Relaxed structures: Ru(0001) on NbN(001) (rock salt structure)

The metal film is strained to fit the substrate, and the learned potential PET-MAD placed it. DFT then relaxed the substrate's upper half and the film's two nearest planes, with the rest of the film rigid.

The substrate's slab alone (40 N and 40 Nb atoms), relaxed in r2SCAN+rVV10:
80
Lattice="3.1134 9.3404 0 -9.3404 3.1134 0 0 0 26.7533" pbc="T T F"
N -4.687 1.564 5.5
N -1.573 1.564 5.5
N -7.8 4.677 5.5
N -4.687 4.677 5.5
N -1.573 4.677 5.5
N 1.54 4.677 5.5
N -4.687 7.791 5.5
N -1.573 7.791 5.5
N 1.54 7.791 5.5
N -4.687 10.904 5.5
Nb -0.018 0.006 5.794
Nb -6.245 3.12 5.794
Nb -3.132 3.12 5.794
Nb -0.018 3.119 5.794
Nb -6.245 6.233 5.794
Nb -3.132 6.233 5.794
Nb -0.018 6.233 5.794
Nb -6.245 9.346 5.794
Nb -3.132 9.346 5.794
Nb -0.018 9.346 5.794
N 0 0 7.846
Nb -4.67 1.557 7.847
Nb -1.557 1.557 7.847
N -6.227 3.114 7.846
N -3.113 3.114 7.846
N 0 3.114 7.846
Nb -7.784 4.67 7.847
Nb -4.67 4.67 7.847
Nb -1.557 4.67 7.847
Nb 1.557 4.67 7.847
N -6.227 6.227 7.846
N -3.113 6.227 7.846
N 0 6.227 7.846
Nb -4.67 7.784 7.847
Nb -1.557 7.784 7.847
Nb 1.557 7.784 7.847
N -6.227 9.34 7.846
N -3.113 9.34 7.846
N 0 9.34 7.846
Nb -4.67 10.897 7.847
N -4.512 1.564 10.039
N -1.719 1.563 10.036
N -7.629 4.675 10.037
N -4.834 4.675 10.037
N -1.401 4.681 10.037
N 1.393 4.676 10.036
N -4.515 7.793 10.038
N -1.719 7.786 10.037
N 1.712 7.791 10.037
N -4.833 10.902 10.037
Nb -0.005 0.162 10.139
Nb -6.229 2.96 10.133
Nb -0.004 2.964 10.139
Nb -3.116 3.278 10.132
Nb -3.121 6.077 10.142
Nb -6.232 6.39 10.134
Nb -0.001 6.391 10.133
Nb -6.233 9.189 10.138
Nb -0.005 9.19 10.141
Nb -3.114 9.504 10.131
Nb -1.528 1.562 12.111
Nb -7.816 4.675 12.112
Nb -4.643 4.676 12.11
Nb -1.591 4.671 12.112
Nb -7.756 7.786 12.11
Nb -4.702 7.781 12.111
Nb -1.529 7.787 12.11
Nb 1.525 7.79 12.112
Nb -4.643 10.903 12.108
Nb -1.589 10.898 12.11
N -6.228 3.133 12.4
N -3.119 3.099 12.401
N -0.002 3.135 12.406
N -6.231 6.213 12.404
N -3.114 6.248 12.407
N -0.003 6.214 12.399
N -3.118 9.327 12.398
N -6.228 9.361 12.399
N -0.003 9.362 12.406
N -6.23 12.44 12.405

The substrate's slab alone (40 N and 40 Nb atoms), relaxed in r2SCAN+rVV10:
80
Lattice="3.1134 9.3404 0 -9.3404 3.1134 0 0 0 26.7533" pbc="T T F"
N -4.687 1.564 5.5
N -1.573 1.564 5.5
N -7.8 4.677 5.5
N -4.687 4.677 5.5
N -1.573 4.677 5.5
N 1.54 4.677 5.5
N -4.687 7.791 5.5
N -1.573 7.791 5.5
N 1.54 7.791 5.5
N -4.687 10.904 5.5
Nb -0.018 0.006 5.794
Nb -6.245 3.12 5.794
Nb -3.132 3.12 5.794
Nb -0.018 3.119 5.794
Nb -6.245 6.233 5.794
Nb -3.132 6.233 5.794
Nb -0.018 6.233 5.794
Nb -6.245 9.346 5.794
Nb -3.132 9.346 5.794
Nb -0.018 9.346 5.794
N 0 0 7.846
Nb -4.67 1.557 7.847
Nb -1.557 1.557 7.847
N -6.227 3.114 7.846
N -3.113 3.114 7.846
N 0 3.114 7.846
Nb -7.784 4.67 7.847
Nb -4.67 4.67 7.847
Nb -1.557 4.67 7.847
Nb 1.557 4.67 7.847
N -6.227 6.227 7.846
N -3.113 6.227 7.846
N 0 6.227 7.846
Nb -4.67 7.784 7.847
Nb -1.557 7.784 7.847
Nb 1.557 7.784 7.847
N -6.227 9.34 7.846
N -3.113 9.34 7.846
N 0 9.34 7.846
Nb -4.67 10.897 7.847
N -4.692 1.563 10.05
N -1.579 1.563 10.05
N -7.806 4.677 10.049
N -4.692 4.677 10.049
N -1.579 4.677 10.049
N 1.535 4.677 10.049
N -4.692 7.79 10.049
N -1.579 7.79 10.049
N 1.535 7.79 10.049
N -4.692 10.903 10.049
Nb -6.25 3.118 10.189
Nb -3.136 3.118 10.189
Nb -0.023 3.118 10.188
Nb -6.25 6.231 10.189
Nb -3.136 6.231 10.189
Nb -0.023 6.232 10.189
Nb -6.25 9.345 10.189
Nb -3.136 9.345 10.189
Nb -0.023 9.345 10.189
Nb 3.09 9.345 10.189
Nb -1.561 1.552 12.155
Nb -7.788 4.666 12.155
Nb -4.675 4.666 12.155
Nb -1.561 4.666 12.155
Nb 1.552 4.666 12.155
Nb -4.675 7.779 12.155
Nb -1.561 7.779 12.155
Nb 1.552 7.779 12.155
Nb -4.675 10.893 12.155
Nb -1.561 10.893 12.155
N -6.231 3.111 12.47
N -3.118 3.111 12.47
N -0.005 3.111 12.47
N -6.231 6.224 12.47
N -3.118 6.224 12.47
N -0.005 6.224 12.47
N -6.231 9.338 12.47
N -3.118 9.338 12.47
N -0.005 9.338 12.47
N 3.109 9.338 12.47

The strained film alone (60 Ru atoms), relaxed in r2SCAN+rVV10:
60
Lattice="3.1134 9.3404 0 -9.3404 3.1134 0 0 0 26.7533" pbc="T T F"
Ru 0.374 1.168 14.754
Ru -2.324 1.376 14.754
Ru -0.871 3.659 14.754
Ru -3.57 3.867 14.754
Ru -6.268 4.074 14.754
Ru 0.581 5.942 14.754
Ru -2.117 6.15 14.754
Ru -4.815 6.357 14.754
Ru -7.514 6.565 14.754
Ru 2.034 8.225 14.754
Ru -0.664 8.433 14.754
Ru -3.362 8.641 14.754
Ru -6.061 8.848 14.754
Ru -1.909 10.924 14.754
Ru -4.608 11.131 14.754
Ru -0.924 2.075 16.786
Ru -3.623 2.283 16.786
Ru -6.321 2.491 16.786
Ru 0.529 4.359 16.786
Ru -2.17 4.566 16.786
Ru -4.868 4.774 16.786
Ru -7.566 4.981 16.786
Ru 1.981 6.642 16.786
Ru -0.717 6.85 16.786
Ru -3.415 7.057 16.786
Ru -6.113 7.265 16.786
Ru 0.736 9.133 16.786
Ru -1.962 9.34 16.786
Ru -4.661 9.548 16.786
Ru -5.906 12.039 16.786
Ru 0.372 1.167 18.895
Ru -2.326 1.374 18.895
Ru -0.873 3.658 18.895
Ru -3.572 3.865 18.895
Ru -6.27 4.073 18.895
Ru 0.58 5.941 18.895
Ru -2.119 6.148 18.895
Ru -4.817 6.356 18.895
Ru -7.515 6.564 18.895
Ru 2.032 8.224 18.895
Ru -0.666 8.432 18.895
Ru -3.364 8.639 18.895
Ru -6.063 8.847 18.895
Ru -1.911 10.922 18.895
Ru -4.61 11.13 18.895
Ru -0.943 2.066 21.022
Ru -3.641 2.274 21.022
Ru -6.339 2.481 21.022
Ru 0.51 4.349 21.022
Ru -2.188 4.557 21.022
Ru -4.886 4.765 21.022
Ru -7.585 4.972 21.022
Ru 1.963 6.633 21.022
Ru -0.735 6.84 21.022
Ru -3.433 7.048 21.022
Ru -6.132 7.255 21.022
Ru 0.718 9.124 21.022
Ru -1.981 9.331 21.022
Ru -4.679 9.539 21.022
Ru -5.924 12.029 21.022
